Relaxed structures from a DFT study of one Li atom on free-standing graphene with a six-atom hole (one ring)

They can include metastable forms and reference structures, such as a clean host or a free molecule. Learned potentials proposed many of the starting structures, and made any amorphous part.

A slab (C66Li, net moment 1 μB), relaxed in r2SCAN+rVV10:
67
Lattice="14.7285 0 0 -7.3642 12.7552 0 0 0 14" pbc="T T F"
C 3.687 0.717 6.987
C 6.148 0.711 6.985
C 8.594 0.709 6.992
C 11.053 0.703 7.003
C 4.921 1.428 6.979
C 7.371 1.419 6.983
C 9.822 1.423 6.996
C 2.539 1.468 6.984
C 12.207 1.456 7.008
C 2.463 2.838 6.983
C 4.916 2.841 6.972
C 7.369 2.841 6.977
C 9.822 2.836 6.996
C 12.271 2.831 7.013
C 0.002 2.929 7.006
C -1.224 3.548 7.015
C 1.227 3.55 6.997
C 8.591 3.549 6.987
C 11.041 3.548 7.008
C 3.696 3.552 6.976
C 6.147 3.551 6.972
C -1.222 4.972 7.021
C 1.23 4.975 7.003
C 3.688 4.971 6.981
C 6.144 4.964 6.976
C 8.592 4.962 6.992
C 11.048 4.967 7.014
C -2.455 5.676 7.024
C 0.003 5.676 7.017
C 2.462 5.68 6.995
C 4.913 5.677 6.98
C 7.367 5.669 6.986
C 9.823 5.673 7.007
C -2.452 7.089 7.028
C 0.004 7.096 7.022
C 2.461 7.094 7.002
C 4.91 7.092 6.99
C 7.366 7.091 6.997
C 9.825 7.087 7.016
C -3.678 7.794 7.026
C -1.221 7.801 7.028
C 1.228 7.802 7.014
C 3.685 7.804 6.998
C 6.141 7.798 6.996
C 8.592 7.791 7.011
C -3.671 9.213 7.026
C -1.218 9.213 7.024
C 1.228 9.215 7.014
C 3.684 9.226 7.004
C 6.134 9.225 7.004
C 8.586 9.214 7.018
C 7.363 9.844 7.013
C -4.905 9.925 7.022
C -2.45 9.923 7.023
C 0.004 9.921 7.017
C 2.457 9.925 7.008
C 4.901 9.961 7.004
C -4.829 11.296 7.013
C -2.444 11.336 7.01
C 0.007 11.343 7.006
C 2.466 11.336 7.005
C 4.947 11.362 7.004
C -3.679 12.046 7.003
C 1.234 12.048 7.001
C 3.709 12.023 7.004
C -1.217 12.051 7
Li 6.772 12.424 7.005

A slab (C66Li, net moment 1 μB), relaxed in r2SCAN+rVV10:
67
Lattice="14.7285 0 0 -7.3642 12.7552 0 0 0 14" pbc="T T F"
Li -0.002 0.697 0.031
C 3.675 0.734 0.035
C 6.137 0.724 0.039
C 8.584 0.725 0.041
C 11.046 0.733 0.039
C 4.911 1.44 0.035
C 7.36 1.433 0.037
C 9.81 1.44 0.038
C 2.518 1.478 0.033
C 12.203 1.477 0.038
C -0.004 2.811 0.034
C 2.44 2.852 0.031
C 4.904 2.852 0.028
C 7.36 2.854 0.028
C 9.817 2.852 0.031
C 12.28 2.852 0.034
C -1.195 3.552 0.033
C 1.187 3.552 0.031
C 3.679 3.559 0.025
C 6.136 3.561 0.022
C 8.584 3.561 0.024
C 11.041 3.559 0.029
C -1.222 4.972 0.031
C 1.214 4.973 0.029
C 3.675 4.979 0.019
C 6.135 4.974 0.012
C 8.586 4.974 0.014
C 11.045 4.979 0.023
C -2.455 5.683 0.026
C -0.004 5.686 0.03
C 2.447 5.683 0.023
C 4.901 5.683 0.012
C 7.36 5.678 0.008
C 9.819 5.684 0.014
C -2.458 7.098 0.024
C -0.004 7.105 0.031
C 2.449 7.098 0.023
C 4.901 7.097 0.009
C 7.36 7.099 0.004
C 9.82 7.097 0.01
C -3.683 7.804 0.017
C -1.228 7.812 0.03
C 1.219 7.812 0.03
C 3.674 7.804 0.016
C 6.134 7.8 0.004
C 8.586 7.8 0.005
C -3.677 9.225 0.02
C -1.226 9.225 0.034
C 1.218 9.225 0.034
C 3.668 9.224 0.02
C 6.135 9.225 0.005
C 8.585 9.225 0.005
C 7.36 9.844 0.004
C -4.91 9.939 0.014
C -2.457 9.936 0.031
C -0.004 9.933 0.039
C 2.448 9.936 0.032
C 4.901 9.939 0.015
C -4.835 11.311 0.021
C -2.453 11.349 0.036
C 2.445 11.349 0.038
C 4.827 11.31 0.024
C -0.004 11.355 0.043
C -3.686 12.062 0.032
C -1.227 12.065 0.042
C 1.219 12.065 0.043
C 3.677 12.062 0.035

A slab (C66Li, net moment 1 μB), relaxed in r2SCAN+rVV10:
67
Lattice="14.7285 0 0 -7.3642 12.7552 0 0 0 14" pbc="T T F"
C 3.676 0.695 7.015
C 6.135 0.701 7.007
C 8.582 0.703 6.994
C 11.042 0.708 6.984
C 2.523 1.449 7.014
C 4.907 1.414 7.012
C 7.358 1.411 7.001
C 9.808 1.419 6.989
C 12.191 1.459 6.984
C 2.458 2.823 7.01
C 4.907 2.829 7.009
C 7.36 2.833 7.002
C 9.813 2.832 6.992
C 12.267 2.83 6.989
C -0.001 2.921 6.998
C -1.227 3.542 6.994
C 1.225 3.54 7.004
C 3.688 3.54 7.009
C 6.138 3.541 7.006
C 8.582 3.543 6.998
C 11.034 3.543 6.992
C -1.229 4.966 6.997
C 1.223 4.964 7.002
C 3.681 4.959 7.005
C 6.138 4.954 7.005
C 8.586 4.956 7.002
C 11.041 4.963 6.998
C -2.462 5.671 6.999
C -0.003 5.668 7
C 2.456 5.668 7.003
C 4.906 5.665 7.005
C 7.362 5.661 7.005
C 9.817 5.669 7.002
C -2.461 7.086 7.004
C -0.003 7.088 7.001
C 2.453 7.081 7
C 4.905 7.079 7.002
C 7.363 7.083 7.006
C 9.82 7.084 7.007
C -3.685 7.796 7.008
C -1.228 7.794 7.003
C 1.222 7.793 6.999
C 3.678 7.786 6.998
C 6.137 7.782 7.003
C 8.588 7.791 7.008
C -3.684 9.219 7.012
C -1.228 9.206 7.005
C 1.219 9.205 6.997
C 3.671 9.205 6.994
C 6.143 9.206 7
C 8.595 9.217 7.01
C 7.365 9.837 7.006
C -2.457 9.917 7.011
C -0.004 9.913 7.001
C 2.45 9.915 6.993
C 4.906 9.916 6.993
C -4.901 9.953 7.014
C -2.465 11.328 7.012
C -0.007 11.335 7.001
C 2.444 11.328 6.99
C 4.829 11.287 6.988
C -4.947 11.355 7.016
C -3.709 12.015 7.016
C -1.234 12.04 7.007
C 1.217 12.043 6.994
C 3.679 12.038 6.985
Li -6.772 12.422 7.008

A slab (C66), relaxed in r2SCAN+rVV10:
66
Lattice="14.7285 0 0 -7.3642 12.7552 0 0 0 14" pbc="T T F"
C 3.689 0.719 7.019
C 6.148 0.713 7.016
C 8.593 0.714 7.004
C 11.052 0.719 6.991
C 4.923 1.429 7.024
C 7.37 1.422 7.015
C 9.818 1.429 6.999
C 2.538 1.468 7.023
C 12.203 1.468 6.988
C 2.466 2.838 7.024
C 4.918 2.841 7.03
C 7.371 2.844 7.018
C 9.823 2.841 6.998
C 12.275 2.838 6.987
C 0.006 2.93 7.001
C -1.217 3.552 6.988
C 1.229 3.552 7.011
C 3.697 3.552 7.028
C 6.148 3.551 7.025
C 8.593 3.552 7.007
C 11.044 3.552 6.988
C -1.22 4.975 6.981
C 1.232 4.975 7.002
C 3.69 4.971 7.02
C 6.146 4.964 7.019
C 8.595 4.964 7
C 11.051 4.971 6.982
C -2.452 5.679 6.975
C 0.006 5.677 6.986
C 2.464 5.679 7.008
C 4.915 5.675 7.017
C 7.37 5.669 7.006
C 9.826 5.675 6.985
C -2.449 7.091 6.97
C 0.006 7.098 6.98
C 2.462 7.091 6.998
C 4.913 7.088 7.005
C 7.37 7.089 6.995
C 9.828 7.088 6.978
C -3.674 7.796 6.97
C -1.218 7.802 6.972
C 1.23 7.802 6.986
C 3.686 7.796 6.998
C 6.144 7.791 6.996
C 8.596 7.792 6.982
C -3.668 9.215 6.973
C -1.216 9.215 6.976
C 1.229 9.215 6.985
C 3.68 9.214 6.99
C 6.147 9.214 6.986
C 8.594 9.215 6.977
C 7.37 9.837 6.979
C -4.899 9.928 6.977
C -2.446 9.925 6.979
C 0.006 9.923 6.984
C 2.459 9.925 6.988
C 4.911 9.928 6.987
C -4.826 11.299 6.99
C -2.442 11.338 6.994
C 0.006 11.344 6.994
C 2.454 11.338 6.99
C 4.838 11.298 6.984
C -3.676 12.047 7.002
C 3.688 12.047 6.988
C -1.216 12.053 7.002
C 1.229 12.053 6.997
